Relaxed structures: GaAs/Al0.375Ga0.625As0.3125P0.6875 on GaAs(001)

Each layer is strained to the substrate's lattice, and an alloy is one quasirandom cell.

A superlattice of the two layers (Al9As30Ga39P18), relaxed in r2SCAN:
96
Lattice="7.9917 0 0 0 7.9917 0 0 0 33.0848" pbc="T T T"
Ga 0.001 4.034 0.708
Ga 3.995 4.001 0.672
Ga 0.002 7.954 0.704
Ga 3.994 7.988 0.666
As 2.007 4.004 2.105
As 5.985 4.004 2.104
As 2.007 7.984 2.103
As 5.985 7.984 2.1
Ga 2 1.998 3.51
Ga 5.992 1.997 3.508
Ga 2.008 5.995 3.525
Ga 5.984 5.995 3.523
As 0 1.998 4.925
As 3.996 1.998 4.931
As 0 5.995 4.929
As 3.996 5.994 4.948
Ga 0 0.001 6.346
Ga 0 3.995 6.346
Ga 3.996 0.004 6.354
Ga 3.996 3.993 6.354
As 1.996 0.001 7.766
As 5.996 0.001 7.766
As 1.996 3.995 7.766
As 5.996 3.995 7.766
Ga 1.997 1.998 9.182
Ga 5.995 1.998 9.182
Ga 1.997 5.994 9.182
Ga 5.994 5.994 9.181
As 0 1.998 10.595
As 3.996 1.997 10.597
As 0 5.994 10.598
As 3.996 5.994 10.597
Ga -0.001 0.002 12.011
Ga 3.996 0 12.014
Ga 0 3.994 12.01
Ga 3.996 3.995 12.012
As 1.996 0.003 13.428
As 5.996 0.003 13.431
As 1.997 3.992 13.425
As 5.995 3.992 13.427
Ga 1.991 5.991 14.834
Ga 6.001 5.99 14.838
Ga 1.998 2 14.85
Ga 5.994 2.001 14.854
As 3.994 5.992 16.236
As 0.002 1.996 16.272
As 3.994 2.001 16.265
As 0.002 5.995 16.264
Ga 0.003 3.999 17.685
Ga 3.992 4.012 17.668
Al 0.001 7.987 17.686
Ga 3.995 7.977 17.659
P 2.009 4.003 19.009
P 5.983 4.004 18.99
P 2.011 7.985 18.991
P 5.98 7.984 18.986
Al 2.046 1.989 20.307
Al 5.946 1.999 20.29
Ga 2.008 6.001 20.333
Ga 5.982 5.992 20.319
P 7.983 6.005 21.639
P 4.005 1.99 21.664
As 7.984 1.986 21.651
P 4.004 6 21.667
Ga 3.999 3.999 22.976
Al 7.988 4.048 22.976
Al 7.946 7.939 23.023
Al 4.042 7.989 23.009
As 1.992 4.012 24.383
As 5.999 4.012 24.386
As 1.996 7.975 24.377
P 5.996 7.974 24.385
Ga 6.039 1.954 25.737
Ga 1.951 1.995 25.772
Ga 2.001 5.997 25.816
Ga 5.99 6.036 25.784
As 4.004 1.99 27.117
P 7.983 1.988 27.123
P 4.003 6.004 27.114
P 7.985 6.001 27.121
Ga 7.983 4.001 28.437
Ga 4.006 4.052 28.461
Ga 3.996 7.938 28.482
Al -0.001 7.985 28.455
P 1.999 4.012 29.763
P 5.995 4.012 29.781
P 1.997 7.977 29.781
P 5.995 7.976 29.784
Al 2.047 2.002 31.063
Al 5.946 1.999 31.07
Ga 1.991 5.99 31.115
Ga 6.001 5.992 31.122
As 0.002 2.001 32.416
P 3.994 2.002 32.425
P 0.002 5.992 32.446
P 3.994 5.991 32.43
